Relaxed structures from a DFT study of interstitial H in amorphous Ga-Zn oxide (Ga:Zn = 1:2)

They can include metastable forms and reference structures, such as a clean host or a free molecule. Learned potentials proposed many of the starting structures, and made any amorphous part.

A periodic cell (Ga24HO84Zn48, charge +1), relaxed in r2SCAN:
157
Lattice="12.5407 0 0 0 12.5407 0 0 0 12.5407" pbc="T T T"
O 11.752 0.549 0.021
Zn 11.245 7.293 0.127
Zn 2.119 11.109 0.073
Ga 7.162 7.844 0.253
O 6.772 3.157 0.419
O 0.39 10.289 0.422
Zn 0.941 3.897 0.537
O 8.876 1.365 0.616
Ga 5.576 10.585 0.595
O 4.519 1.456 0.878
O 1.788 5.639 0.876
O 9.644 6.466 0.886
Ga 10.174 4.712 1.004
O 9.931 10.908 0.986
Ga 11.646 11.486 0.997
Zn 2.645 1.102 1.148
Ga 3.136 6.906 1.194
Zn 8.385 12.066 1.168
H 4.161 4.926 1.334
Zn 6.987 4.895 1.257
O 11.885 4.482 1.624
Zn 12.081 1.601 1.701
O 12.293 7.42 1.715
Zn 0.875 8.943 1.739
O 4.477 5.741 1.774
O 1.369 2.424 1.885
O 2.753 8.445 1.983
O 7.41 8.098 2.076
O 8.882 3.971 2.183
O 2.421 11.949 2.152
Ga 8.91 2.1 2.291
O 5.539 10.439 2.407
Zn 5.456 1.998 2.458
Ga 0.261 5.863 2.536
O 12.199 12.225 2.625
Zn 9.213 7.329 2.655
O 4.129 3.378 2.923
O 10.578 1.711 2.958
O 7.29 1.851 3.142
Zn 4.09 11.503 3.088
O 8.182 11.753 3.094
O 6.607 4.993 3.157
Ga 2.289 3.3 3.265
Ga 6.286 8.966 3.321
O 10.091 8.852 3.416
O 1.636 4.987 3.483
Ga 4.836 4.981 3.524
O 0.742 9.668 3.52
Ga 1.237 11.436 3.562
O 5.128 0.448 3.881
Ga 8.194 4.579 3.946
Zn 2.893 8.912 3.887
Ga 9.066 10.264 3.865
Ga 6.989 0.233 4.034
O 9.261 6.002 4.095
O 4.848 8.22 4.139
Ga 11.124 0.355 4.158
Zn 11.844 8.533 4.158
O 12.284 6.596 4.295
O 2.927 10.827 4.508
O 7.474 9.602 4.628
O 10.284 11.3 4.826
O 2.442 2.458 4.89
O 0.328 12.341 5.03
O 4.124 5.407 5.094
Zn 1.45 5.982 5.167
Zn 4.096 1.277 5.302
Zn 10.767 5.848 5.271
O 2.289 7.758 5.421
O 8.139 3.518 5.454
O 10.484 1.222 5.708
Zn 4.314 7.263 5.675
O 7.363 0.631 5.807
Zn 1.241 1.264 5.853
O 11.467 4.192 6.038
O 5.074 2.746 6.131
Zn 3.438 3.87 6.083
O 12.239 9.126 6.135
Zn 11.864 10.99 6.149
Ga 6.86 2.415 6.205
Zn 9.979 2.969 6.156
Zn 3.482 11.088 6.333
Zn 9.338 12.375 6.301
Zn 6.921 9.754 6.476
O 2.935 0.448 6.661
O 1.797 4.81 6.784
Ga 1.433 8.664 6.778
O 5.402 10.979 6.879
O 10.146 6.596 6.992
Ga 0.207 3.887 7.31
O 8.383 11.064 7.359
O 0.601 2.102 7.465
O 4.054 7.163 7.542
Zn 11.373 8.014 7.496
O 6.884 8.132 7.546
O 2.263 10.091 7.511
O 11.022 11.74 7.729
Zn 6.81 12.233 7.696
Zn 8.611 7.475 7.779
O 9.406 3.284 8.027
O 0.717 7.4 7.982
O 6.82 1.842 8.087
Zn 2.581 6.143 8.082
Zn 10.057 5.085 8.291
Zn 11.932 0.789 8.36
Ga 2.525 0.892 8.428
Ga 5.47 7.557 8.611
O 9.97 8.914 8.565
Zn 4.848 10.722 8.745
Ga 9.73 10.754 8.659
O 3.296 2.502 8.926
O 11.901 4.563 8.906
Zn 5.14 2.136 9.011
Ga 8.209 2.588 9.148
O 1.061 0.069 9.223
Zn 1.945 10.844 9.283
O 3.641 12.107 9.274
Zn 0.239 6.186 9.454
O 9.039 6.324 9.473
O 6.601 11.355 9.538
O 5.823 6.152 9.684
O 5.016 9.034 9.662
O 2.141 5.429 9.779
O 11.415 1.602 10.031
Zn 9.736 7.884 10.3
Zn 2.571 3.618 10.381
O 7.528 3.714 10.416
Zn 7.535 5.626 10.438
O 9.646 11.341 10.385
O 8.51 1.367 10.544
Zn 11.521 3.446 10.573
Zn 6.724 9.698 10.584
O 5.445 1.38 10.794
O 1.974 9.693 10.802
Zn 7.04 0.106 10.884
Zn 3.963 0.086 11.139
Zn 10.258 0.509 11.131
Zn 0.581 1.094 11.055
O 0.095 6.953 11.202
Zn 0.274 9.009 11.22
O 0.857 3.18 11.324
Zn 4.889 5.801 11.313
Zn 3.826 9.008 11.271
O 8.181 8.661 11.399
Zn 1.849 6.242 11.519
O 10.927 8.816 11.468
O 4.119 4.024 11.628
O 2.185 0.442 11.913
Ga 8.337 2.756 11.911
O 3.561 7.152 11.926
Zn 9.507 10.094 11.866
O 10.001 3.739 11.964
Ga 5.185 2.636 12.157
O 4.042 10.936 12.188
O 6.79 6.096 12.318
O 5.736 8.929 12.33
O 7.007 11.536 12.483

A periodic cell (Ga24HO84Zn48, charge +1), relaxed in HSE06:
157
Lattice="12.5407 0 0 0 12.5407 0 0 0 12.5407" pbc="T T T"
O 11.761 0.538 0.023
Zn 11.254 7.292 0.138
Zn 2.112 11.109 0.051
Ga 7.157 7.852 0.252
O 6.781 3.163 0.404
O 0.392 10.281 0.43
Zn 0.947 3.897 0.545
O 8.871 1.366 0.616
Ga 5.574 10.586 0.599
O 4.518 1.478 0.884
O 1.809 5.625 0.861
O 9.658 6.458 0.899
Ga 10.174 4.707 1.011
O 9.937 10.918 0.973
Ga 11.651 11.48 0.999
Zn 2.648 1.095 1.15
Zn 6.987 4.895 1.248
Ga 3.135 6.897 1.193
Zn 8.386 12.063 1.173
H 4.143 4.918 1.354
O 11.885 4.487 1.623
Zn 12.087 1.583 1.706
O 12.324 7.411 1.708
O 4.467 5.731 1.78
Zn 0.889 8.943 1.753
O 1.372 2.424 1.89
O 2.757 8.423 1.997
O 7.396 8.098 2.073
O 8.888 3.966 2.192
O 2.422 11.957 2.166
Ga 8.913 2.101 2.286
O 5.526 10.431 2.406
Zn 5.45 1.999 2.467
Ga 0.246 5.859 2.545
O 12.197 12.218 2.625
Zn 9.195 7.33 2.663
O 10.575 1.697 2.95
O 4.121 3.382 2.931
O 7.295 1.847 3.131
O 6.604 4.982 3.148
Zn 4.092 11.509 3.101
O 8.17 11.747 3.101
Ga 2.283 3.305 3.266
Ga 6.282 8.969 3.323
O 10.083 8.857 3.412
O 1.626 4.987 3.479
Ga 4.839 4.977 3.522
O 0.738 9.674 3.524
Ga 1.24 11.434 3.563
O 5.135 0.454 3.887
Ga 8.184 4.574 3.945
Zn 2.906 8.906 3.895
Ga 9.061 10.264 3.868
Ga 6.995 0.245 4.037
O 9.238 6 4.098
Ga 11.124 0.353 4.155
O 4.858 8.229 4.16
Zn 11.839 8.539 4.153
O 12.267 6.595 4.291
O 2.928 10.821 4.508
O 7.475 9.596 4.625
O 10.281 11.302 4.819
O 2.441 2.463 4.888
O 0.331 12.347 5.021
O 4.135 5.4 5.089
Zn 1.433 5.986 5.162
Zn 4.099 1.294 5.306
Zn 10.747 5.849 5.268
O 8.128 3.516 5.449
O 2.283 7.753 5.429
O 10.479 1.219 5.693
Zn 4.311 7.248 5.678
O 7.361 0.641 5.806
Zn 1.245 1.267 5.857
O 11.45 4.199 6.044
O 5.079 2.753 6.139
Zn 3.432 3.874 6.074
O 12.238 9.134 6.136
Zn 11.863 10.999 6.141
Ga 6.859 2.419 6.215
Zn 9.974 2.962 6.154
Zn 3.476 11.086 6.335
Zn 9.339 12.372 6.293
Zn 6.916 9.749 6.472
O 2.939 0.451 6.661
O 1.783 4.814 6.78
Ga 1.423 8.663 6.776
O 5.403 10.978 6.883
O 10.143 6.603 6.987
Ga 0.194 3.893 7.304
O 0.579 2.112 7.448
O 8.386 11.071 7.361
O 4.054 7.156 7.546
Zn 11.363 8.024 7.487
O 6.877 8.122 7.535
O 2.258 10.084 7.507
O 11.026 11.742 7.726
Zn 6.813 12.229 7.695
Zn 8.606 7.469 7.777
O 9.396 3.286 8.023
O 0.707 7.41 7.984
O 6.822 1.848 8.09
Zn 2.569 6.148 8.073
Zn 10.056 5.087 8.281
Zn 11.944 0.791 8.366
Ga 2.549 0.879 8.431
Ga 5.47 7.55 8.607
O 9.964 8.921 8.562
Zn 4.865 10.716 8.748
Ga 9.735 10.759 8.653
O 3.303 2.488 8.931
O 11.898 4.569 8.904
Zn 5.152 2.157 9.033
Ga 8.212 2.586 9.148
O 1.077 0.08 9.217
Zn 1.945 10.844 9.273
O 3.645 12.091 9.274
Zn 0.25 6.182 9.456
O 9.034 6.327 9.465
O 6.606 11.359 9.544
O 5.821 6.148 9.679
O 5.023 9.024 9.66
O 2.146 5.433 9.776
O 11.418 1.599 10.035
Zn 9.714 7.898 10.292
Zn 2.577 3.622 10.375
O 7.54 3.71 10.412
Zn 7.53 5.62 10.427
O 9.66 11.336 10.378
O 8.511 1.37 10.544
Zn 11.532 3.441 10.571
Zn 6.718 9.702 10.593
O 5.444 1.379 10.803
O 1.968 9.706 10.803
Zn 7.04 0.107 10.892
Zn 3.963 0.079 11.137
Zn 10.262 0.505 11.128
Zn 0.585 1.099 11.06
O 0.108 6.958 11.2
Zn 0.274 9.001 11.226
O 0.862 3.183 11.328
Zn 4.891 5.805 11.312
Zn 3.827 9.012 11.266
O 8.177 8.668 11.407
Zn 1.859 6.246 11.517
O 10.925 8.796 11.467
O 4.135 4.02 11.609
O 2.19 0.441 11.914
Ga 8.345 2.756 11.908
O 3.566 7.159 11.933
Zn 9.525 10.09 11.859
O 10 3.74 11.971
Ga 5.191 2.638 12.16
O 4.045 10.933 12.192
O 6.793 6.108 12.318
O 5.741 8.94 12.329
O 6.997 11.544 12.495

A periodic cell (Ga24HO84Zn48, charge -1), relaxed in r2SCAN:
157
Lattice="12.5407 0 0 0 12.5407 0 0 0 12.5407" pbc="T T T"
O 11.768 0.509 0.034
Zn 2.142 11.104 0.096
Zn 11.262 7.304 0.154
Ga 7.192 7.853 0.227
O 6.731 3.228 0.44
O 0.428 10.258 0.449
Zn 0.977 3.911 0.538
O 8.879 1.384 0.594
Ga 5.604 10.604 0.584
O 4.542 1.475 0.895
O 9.655 6.481 0.891
Ga 10.171 4.723 1.013
O 1.873 5.607 0.975
O 9.94 10.9 0.959
Ga 11.666 11.44 1.006
Zn 2.678 1.106 1.153
Zn 6.509 5.037 1.242
Zn 8.415 12.074 1.171
Ga 3.314 6.808 1.254
O 11.912 4.512 1.58
Zn 12.126 1.554 1.704
Zn 0.936 8.881 1.748
O 12.272 7.428 1.784
O 1.375 2.407 1.881
O 4.784 6.019 1.907
O 2.79 8.386 1.965
O 7.424 8.117 2.059
O 2.429 11.943 2.146
Ga 8.963 2.083 2.288
O 9.037 3.918 2.267
Zn 5.506 2.116 2.448
O 5.551 10.446 2.396
Ga 0.299 5.859 2.539
O 12.223 12.173 2.636
Zn 9.222 7.329 2.652
O 10.618 1.632 2.94
O 4.105 3.394 2.93
O 7.328 1.818 3.101
Zn 4.106 11.52 3.078
O 8.199 11.744 3.093
O 6.585 4.731 3.164
Ga 2.289 3.298 3.26
Ga 6.294 8.968 3.31
O 10.105 8.856 3.415
O 1.6 4.952 3.549
Ga 4.796 5.038 3.459
O 0.753 9.642 3.531
Ga 1.25 11.406 3.572
O 5.132 0.467 3.863
Ga 8.213 4.544 3.899
Zn 2.929 8.903 3.85
Ga 9.077 10.258 3.875
Ga 6.988 0.235 4.009
O 9.202 6.025 4.101
Ga 11.15 0.324 4.178
O 4.875 8.347 4.242
Zn 11.854 8.507 4.176
O 12.271 6.577 4.317
O 2.937 10.836 4.491
O 7.486 9.607 4.623
O 2.432 2.425 4.877
O 10.282 11.292 4.852
O 4.156 5.404 5.089
O 0.325 12.306 5.056
Zn 1.413 5.977 5.219
Zn 4.091 1.282 5.283
Zn 10.729 5.858 5.267
O 2.285 7.762 5.36
O 8.156 3.517 5.456
O 10.48 1.241 5.69
Zn 4.296 7.248 5.665
O 7.34 0.658 5.781
Zn 1.229 1.257 5.86
O 5.061 2.736 6.15
Zn 3.441 3.879 6.056
O 11.47 4.205 6.055
Ga 6.853 2.441 6.189
Zn 9.981 2.989 6.181
O 12.2 9.076 6.206
Zn 11.835 10.941 6.193
Zn 3.472 11.09 6.321
Zn 9.316 12.419 6.286
Zn 6.889 9.783 6.454
O 2.933 0.445 6.655
Ga 1.443 8.645 6.746
O 1.809 4.764 6.79
O 10.1 6.607 6.949
O 5.382 11.011 6.882
Ga 0.203 3.889 7.339
O 8.328 11.15 7.339
O 0.578 2.087 7.469
O 4.014 7.164 7.528
O 6.824 8.147 7.485
O 2.235 10.107 7.477
Zn 11.38 7.942 7.645
Zn 8.567 7.498 7.717
O 10.986 11.764 7.736
Zn 6.763 12.285 7.69
O 0.892 7.327 7.911
O 6.811 1.862 8.085
O 9.413 3.307 8.053
Zn 2.538 6.153 8.115
Zn 10.075 5.139 8.311
Zn 11.924 0.784 8.383
Ga 2.525 0.871 8.424
O 9.803 8.993 8.489
Ga 5.443 7.544 8.572
Zn 4.855 10.705 8.749
Ga 9.652 10.805 8.654
O 3.281 2.481 8.919
O 11.91 4.543 8.93
Zn 5.137 2.183 9.038
O 1.061 0.049 9.226
Ga 8.199 2.615 9.155
H 11.288 7.195 9.271
Zn 1.949 10.816 9.271
O 3.639 12.085 9.269
O 8.914 6.339 9.394
Zn 0.149 6.29 9.531
O 6.6 11.345 9.542
O 5.76 6.101 9.603
O 5.022 9.014 9.656
O 2.067 5.434 9.816
O 11.416 1.586 10.063
Zn 9.832 7.858 10.191
Zn 2.523 3.617 10.342
O 7.466 3.716 10.417
Zn 7.482 5.636 10.397
O 9.603 11.383 10.392
Zn 6.756 9.666 10.548
O 8.498 1.405 10.556
Zn 11.52 3.446 10.568
O 5.45 1.362 10.793
O 2.009 9.695 10.806
Zn 7.066 0.102 10.875
Zn 3.968 0.076 11.127
Zn 0.584 1.078 11.071
Zn 10.23 0.537 11.181
O 0.85 3.151 11.345
Zn 4.859 5.777 11.254
Zn 0.323 8.981 11.27
Zn 3.848 8.984 11.291
O 0.209 6.971 11.386
O 8.216 8.645 11.366
O 4.137 3.978 11.482
O 10.958 8.815 11.457
Zn 1.916 6.203 11.596
Zn 9.536 10.071 11.825
O 2.199 0.436 11.92
Ga 8.296 2.813 11.933
O 3.613 7.13 11.948
O 9.975 3.765 11.958
Ga 5.176 2.638 12.146
O 6.77 6.139 12.239
O 4.059 10.941 12.193
O 5.776 8.962 12.304
O 7.018 11.584 12.501

A periodic cell (Ga24HO84Zn48, charge -1), relaxed in HSE06:
157
Lattice="12.5407 0 0 0 12.5407 0 0 0 12.5407" pbc="T T T"
O 11.776 0.499 0.035
Zn 2.135 11.105 0.077
Zn 11.268 7.305 0.166
Ga 7.184 7.862 0.222
O 6.737 3.237 0.431
O 0.429 10.252 0.457
O 8.869 1.386 0.602
Zn 0.981 3.907 0.55
Ga 5.6 10.603 0.587
O 4.539 1.495 0.899
O 9.668 6.47 0.906
O 9.944 10.911 0.947
Ga 10.169 4.716 1.024
O 1.886 5.596 0.954
Ga 11.669 11.435 1.008
Zn 2.679 1.099 1.154
Zn 6.501 5.042 1.233
Ga 3.311 6.796 1.248
Zn 8.411 12.072 1.176
O 11.911 4.513 1.583
Zn 12.13 1.536 1.71
O 12.294 7.421 1.782
Zn 0.948 8.881 1.76
O 1.377 2.405 1.888
O 4.773 6.001 1.902
O 2.792 8.362 1.978
O 7.408 8.115 2.053
O 2.43 11.947 2.155
Ga 8.964 2.083 2.29
O 9.051 3.912 2.288
O 5.538 10.438 2.393
Zn 5.5 2.11 2.458
Ga 0.282 5.853 2.547
O 12.221 12.165 2.635
Zn 9.202 7.329 2.659
O 10.615 1.615 2.934
O 4.101 3.39 2.945
O 7.331 1.818 3.099
Zn 4.107 11.525 3.089
O 8.188 11.742 3.102
O 6.586 4.736 3.158
Ga 2.287 3.301 3.262
Ga 6.29 8.97 3.308
O 10.095 8.861 3.411
O 1.594 4.952 3.537
Ga 4.801 5.03 3.453
O 0.749 9.646 3.533
Ga 1.251 11.404 3.569
O 5.139 0.469 3.872
Ga 8.203 4.541 3.904
Zn 2.941 8.896 3.856
Ga 9.072 10.26 3.878
Ga 6.993 0.248 4.016
O 9.18 6.024 4.106
Ga 11.15 0.321 4.177
Zn 11.849 8.509 4.168
O 12.257 6.573 4.312
O 4.885 8.349 4.253
O 2.936 10.83 4.489
O 7.485 9.604 4.617
O 10.28 11.293 4.845
O 2.431 2.432 4.877
O 0.329 12.312 5.045
O 4.158 5.4 5.076
Zn 1.405 5.98 5.208
Zn 4.095 1.303 5.286
Zn 10.713 5.856 5.264
O 2.282 7.759 5.365
O 8.146 3.517 5.458
O 10.474 1.239 5.678
Zn 4.295 7.234 5.663
O 7.339 0.668 5.785
Zn 1.234 1.259 5.864
Zn 3.437 3.888 6.047
O 11.456 4.209 6.058
Ga 6.852 2.446 6.202
O 5.066 2.747 6.156
Zn 9.977 2.983 6.185
O 12.203 9.083 6.204
Zn 11.835 10.948 6.184
Zn 3.468 11.09 6.319
Zn 9.321 12.414 6.28
Zn 6.883 9.776 6.448
O 2.938 0.449 6.656
Ga 1.438 8.647 6.742
O 1.796 4.77 6.784
O 10.096 6.611 6.944
O 5.384 11.009 6.884
Ga 0.193 3.895 7.331
O 8.334 11.155 7.341
O 0.558 2.097 7.451
O 4.018 7.154 7.528
O 6.82 8.138 7.476
O 2.236 10.102 7.472
Zn 11.373 7.946 7.635
Zn 8.566 7.496 7.725
O 10.992 11.765 7.734
Zn 6.768 12.282 7.688
O 0.89 7.346 7.918
O 6.814 1.87 8.092
O 9.408 3.31 8.056
Zn 2.523 6.161 8.107
Zn 10.076 5.147 8.308
Zn 11.938 0.787 8.386
Ga 2.552 0.858 8.427
O 9.803 8.999 8.486
Ga 5.444 7.538 8.564
Ga 9.659 10.808 8.647
Zn 4.872 10.699 8.749
O 3.289 2.467 8.927
O 11.911 4.543 8.928
Zn 5.151 2.212 9.067
O 1.078 0.061 9.219
Ga 8.204 2.614 9.159
H 11.279 7.185 9.261
Zn 1.95 10.817 9.261
O 3.644 12.07 9.27
O 8.91 6.342 9.394
Zn 0.153 6.289 9.53
O 6.604 11.351 9.546
O 5.761 6.099 9.594
O 5.028 9.005 9.651
O 2.076 5.436 9.814
O 11.421 1.581 10.065
Zn 9.825 7.868 10.184
Zn 2.529 3.621 10.339
O 7.474 3.711 10.417
Zn 7.477 5.63 10.39
O 9.615 11.378 10.383
O 8.501 1.409 10.56
Zn 11.533 3.44 10.565
Zn 6.749 9.67 10.554
O 5.45 1.363 10.806
O 2 9.708 10.806
Zn 7.065 0.105 10.883
Zn 3.969 0.07 11.127
Zn 0.588 1.082 11.075
Zn 10.236 0.531 11.173
Zn 4.857 5.785 11.244
O 0.857 3.153 11.35
Zn 0.319 8.976 11.274
Zn 3.847 8.987 11.284
O 0.212 6.976 11.381
O 8.21 8.655 11.373
O 4.155 3.975 11.466
O 10.953 8.803 11.463
Zn 1.918 6.21 11.589
Zn 9.543 10.07 11.82
O 2.204 0.435 11.921
Ga 8.301 2.813 11.935
O 3.614 7.135 11.949
O 9.973 3.762 11.971
Ga 5.182 2.642 12.152
O 6.769 6.152 12.235
O 4.06 10.94 12.197
O 5.776 8.971 12.302
O 7.008 11.587 12.511

A periodic cell (Ga24HO84Zn48, charge -1), relaxed in r2SCAN:
157
Lattice="12.5407 0 0 0 12.5407 0 0 0 12.5407" pbc="T T T"
Ga 7.206 7.833 0.257
O 0.455 10.29 0.411
O 6.717 3.216 0.487
Zn 0.993 4.008 0.481
Ga 5.635 10.626 0.593
O 8.855 1.365 0.652
O 1.746 5.779 0.799
O 4.547 1.475 0.899
O 10.003 10.819 0.904
Ga 10.103 4.832 1.044
Ga 11.701 11.48 0.952
Zn 2.672 1.127 1.131
O 9.471 6.567 1.12
Zn 10.702 8.104 1.073
Zn 8.488 12.039 1.13
Zn 6.482 5.041 1.239
Ga 3.295 6.786 1.196
O 11.88 4.613 1.512
Zn 12.133 1.596 1.678
Zn 1.113 8.953 1.666
O 1.373 2.475 1.83
O 12.354 7.562 1.833
O 4.721 5.933 1.869
O 2.886 8.353 2.016
O 7.301 8.097 2.112
O 2.44 12.011 2.162
Ga 8.988 2.115 2.312
Zn 5.543 2.098 2.438
O 9.082 3.95 2.386
O 5.557 10.49 2.411
Ga 0.303 5.907 2.456
O 12.228 12.185 2.596
O 10.65 1.647 2.94
Zn 8.868 7.222 2.936
O 4.13 3.356 2.969
O 10.102 8.804 3.125
Zn 4.101 11.562 3.072
O 8.221 11.719 3.06
O 7.36 1.83 3.152
Ga 2.299 3.312 3.232
O 6.591 4.794 3.177
Ga 6.244 9.02 3.346
O 1.673 5.02 3.421
Ga 4.789 5.022 3.458
O 0.799 9.661 3.475
Ga 1.27 11.432 3.538
Ga 9.115 10.221 3.776
O 5.169 0.472 3.869
Zn 2.926 8.923 3.892
Ga 7.025 0.217 4.008
Ga 8.169 4.478 3.982
Zn 11.907 8.471 4.025
Ga 11.151 0.298 4.138
O 12.234 6.533 4.279
O 9.055 6.008 4.361
O 4.873 8.434 4.356
O 2.951 10.855 4.497
O 7.569 9.537 4.602
O 10.332 11.205 4.78
O 2.424 2.465 4.868
O 0.339 12.316 5.011
O 4.165 5.409 5.093
Zn 1.425 5.967 5.128
Zn 4.095 1.298 5.255
Zn 10.729 5.826 5.306
O 2.267 7.741 5.398
O 8.142 3.426 5.505
O 10.446 1.153 5.667
Zn 4.284 7.239 5.691
O 7.365 0.551 5.81
Zn 1.253 1.243 5.826
O 11.461 4.124 5.943
Zn 3.469 3.877 6.063
O 12.217 9.069 6.085
Zn 11.927 10.948 6.145
Ga 6.859 2.339 6.237
O 5.074 2.706 6.187
Zn 9.983 2.909 6.179
Zn 3.517 11.079 6.328
Zn 9.367 12.28 6.281
Zn 6.93 9.687 6.436
O 2.953 0.445 6.634
O 1.818 4.814 6.744
Ga 1.417 8.645 6.76
O 5.433 10.926 6.893
O 10.165 6.595 7.032
Ga 0.215 3.885 7.23
O 0.596 2.091 7.411
O 8.456 10.982 7.369
Zn 11.402 7.987 7.537
O 2.195 10.129 7.451
O 4.002 7.209 7.562
O 6.921 8.115 7.559
O 11.096 11.728 7.718
Zn 6.872 12.163 7.7
Zn 8.668 7.523 7.94
O 0.74 7.391 8.001
O 6.849 1.787 8.111
O 9.43 3.261 8.057
Zn 2.521 6.163 8.096
Zn 10.099 5.072 8.308
Zn 11.935 0.834 8.397
Ga 2.551 0.92 8.398
Ga 5.473 7.544 8.584
O 10.083 8.855 8.722
Ga 9.838 10.689 8.656
O 11.984 4.595 8.768
Zn 4.895 10.717 8.778
O 3.305 2.532 8.906
Zn 5.159 2.176 9.027
O 1.086 0.12 9.22
Ga 8.225 2.573 9.179
Zn 1.943 10.867 9.238
O 3.678 12.124 9.231
O 8.993 6.266 9.472
O 5.787 6.08 9.586
Zn 0.257 6.21 9.584
O 6.669 11.325 9.552
O 5.08 9.02 9.667
O 2.161 5.54 9.868
O 11.426 1.756 10.036
Zn 2.554 3.691 10.36
O 7.441 3.659 10.424
Zn 7.478 5.577 10.41
O 9.801 11.369 10.355
O 8.527 1.372 10.59
Zn 11.52 3.671 10.619
Zn 9.962 7.463 10.607
Zn 6.822 9.648 10.583
O 5.47 1.374 10.795
O 2.051 9.82 10.81
Zn 7.054 0.11 10.888
Zn 0.602 1.202 11.034
O 11.404 5.825 10.997
Zn 3.983 0.103 11.104
Zn 10.3 0.592 11.107
Zn 4.824 5.791 11.216
O 0.873 3.216 11.309
Zn 3.887 9.048 11.284
O 8.285 8.598 11.419
Zn 0.449 8.757 11.414
O 4.155 3.989 11.499
Zn 1.792 6.735 11.456
O 11.038 8.602 11.737
Zn 9.664 10.024 11.692
H 11.823 6.141 11.811
O 2.212 0.503 11.88
O 3.663 7.185 11.926
Ga 8.272 2.783 11.981
O 9.857 3.768 12.087
Ga 5.176 2.642 12.155
O 6.768 6.134 12.235
O 4.105 10.991 12.195
O 5.829 8.987 12.313
Zn 2.124 11.144 12.435
O 11.777 0.552 12.538
O 7.066 11.564 12.487

A periodic cell (Ga24HO84Zn48, charge -1), relaxed in HSE06:
157
Lattice="12.5407 0 0 0 12.5407 0 0 0 12.5407" pbc="T T T"
O 11.788 0.544 0.001
Ga 7.19 7.844 0.254
O 0.459 10.288 0.415
O 6.721 3.226 0.476
Zn 0.994 4.005 0.496
Ga 5.618 10.628 0.595
O 8.845 1.371 0.659
O 1.757 5.77 0.817
O 4.543 1.491 0.9
O 10.003 10.846 0.892
Zn 10.728 8.053 1.044
Ga 11.706 11.475 0.955
Zn 2.672 1.113 1.134
Ga 10.108 4.82 1.059
O 9.481 6.551 1.135
Zn 8.478 12.043 1.143
Zn 6.479 5.045 1.231
Ga 3.298 6.782 1.198
O 11.883 4.621 1.518
Zn 12.14 1.575 1.69
Zn 1.12 8.959 1.674
O 1.375 2.475 1.837
O 4.714 5.916 1.866
O 12.364 7.563 1.854
O 2.887 8.339 2.024
O 7.287 8.095 2.105
O 2.447 12.053 2.22
Ga 8.989 2.116 2.314
Zn 5.534 2.084 2.447
O 9.096 3.943 2.407
O 5.54 10.479 2.408
Ga 0.308 5.904 2.462
O 12.223 12.177 2.599
O 10.645 1.631 2.936
Zn 8.868 7.235 2.933
O 4.127 3.35 2.981
O 7.362 1.828 3.148
O 10.092 8.813 3.134
Zn 4.106 11.565 3.099
O 8.21 11.717 3.075
Ga 2.297 3.308 3.236
O 6.593 4.794 3.171
Ga 6.241 9.02 3.342
O 1.664 5.008 3.43
Ga 4.796 5.011 3.451
O 0.801 9.669 3.477
Ga 1.273 11.434 3.548
Ga 9.109 10.223 3.784
O 5.181 0.474 3.886
Zn 2.937 8.915 3.897
Ga 7.034 0.232 4.02
Ga 8.163 4.481 3.983
Zn 11.907 8.471 4.001
Ga 11.151 0.296 4.139
O 12.23 6.532 4.279
O 9.039 6.012 4.356
O 4.885 8.427 4.362
O 2.954 10.837 4.508
O 7.564 9.536 4.597
O 10.326 11.21 4.78
O 2.428 2.466 4.87
O 0.34 12.322 5.008
O 4.176 5.401 5.081
Zn 1.416 5.968 5.127
Zn 4.102 1.316 5.264
Zn 10.717 5.827 5.294
O 2.268 7.735 5.401
O 8.132 3.429 5.502
O 10.445 1.153 5.66
Zn 4.285 7.223 5.687
O 7.368 0.566 5.817
Zn 1.262 1.243 5.834
O 11.447 4.132 5.944
Zn 3.466 3.884 6.051
O 12.223 9.08 6.082
Zn 11.921 10.956 6.139
O 5.081 2.716 6.196
Zn 9.978 2.906 6.175
Ga 6.86 2.349 6.25
Zn 3.517 11.078 6.331
Zn 9.37 12.281 6.279
Zn 6.922 9.682 6.432
O 2.962 0.448 6.64
O 1.809 4.815 6.742
Ga 1.413 8.645 6.749
O 5.439 10.929 6.901
O 10.164 6.604 7.022
Ga 0.205 3.889 7.22
O 0.576 2.101 7.393
O 2.201 10.115 7.445
O 8.458 10.992 7.376
Zn 11.398 7.997 7.518
O 4.01 7.196 7.559
O 6.918 8.108 7.551
O 11.098 11.731 7.719
Zn 6.876 12.162 7.704
Zn 8.669 7.523 7.933
O 0.736 7.399 7.992
O 6.851 1.797 8.118
O 9.419 3.262 8.054
Zn 2.512 6.171 8.091
Zn 10.093 5.076 8.291
Zn 11.95 0.842 8.398
Ga 2.58 0.907 8.407
Ga 5.475 7.536 8.577
O 10.083 8.864 8.708
Ga 9.842 10.695 8.653
O 11.976 4.593 8.756
Zn 4.909 10.71 8.782
O 3.314 2.518 8.916
Zn 5.173 2.203 9.055
O 1.101 0.132 9.212
Ga 8.231 2.571 9.184
Zn 1.937 10.869 9.216
O 3.682 12.108 9.237
O 8.985 6.27 9.462
O 5.786 6.075 9.578
Zn 0.257 6.205 9.571
O 6.67 11.329 9.561
O 5.084 9.007 9.663
O 2.155 5.538 9.86
O 11.43 1.754 10.041
O 9.804 11.367 10.35
Zn 2.56 3.697 10.356
O 7.452 3.657 10.424
Zn 7.473 5.573 10.402
O 8.529 1.377 10.596
Zn 11.539 3.674 10.608
Zn 9.951 7.468 10.597
Zn 6.81 9.649 10.589
O 5.471 1.374 10.808
O 2.042 9.821 10.785
Zn 7.058 0.11 10.9
Zn 0.602 1.212 11.041
O 11.394 5.822 10.981
Zn 3.989 0.099 11.109
Zn 10.306 0.587 11.104
Zn 4.829 5.794 11.213
O 0.88 3.222 11.316
Zn 3.878 9.04 11.274
O 8.275 8.607 11.427
Zn 0.439 8.734 11.387
O 4.171 3.985 11.483
Zn 1.798 6.716 11.469
O 11.022 8.606 11.73
Zn 9.66 10.03 11.697
H 11.828 6.147 11.777
O 2.214 0.501 11.88
O 3.669 7.181 11.934
Ga 8.277 2.786 11.984
O 9.855 3.768 12.103
Ga 5.181 2.645 12.159
O 6.772 6.147 12.232
O 4.093 10.985 12.196
O 5.823 8.998 12.311
Zn 2.097 11.137 12.357
O 7.047 11.574 12.506
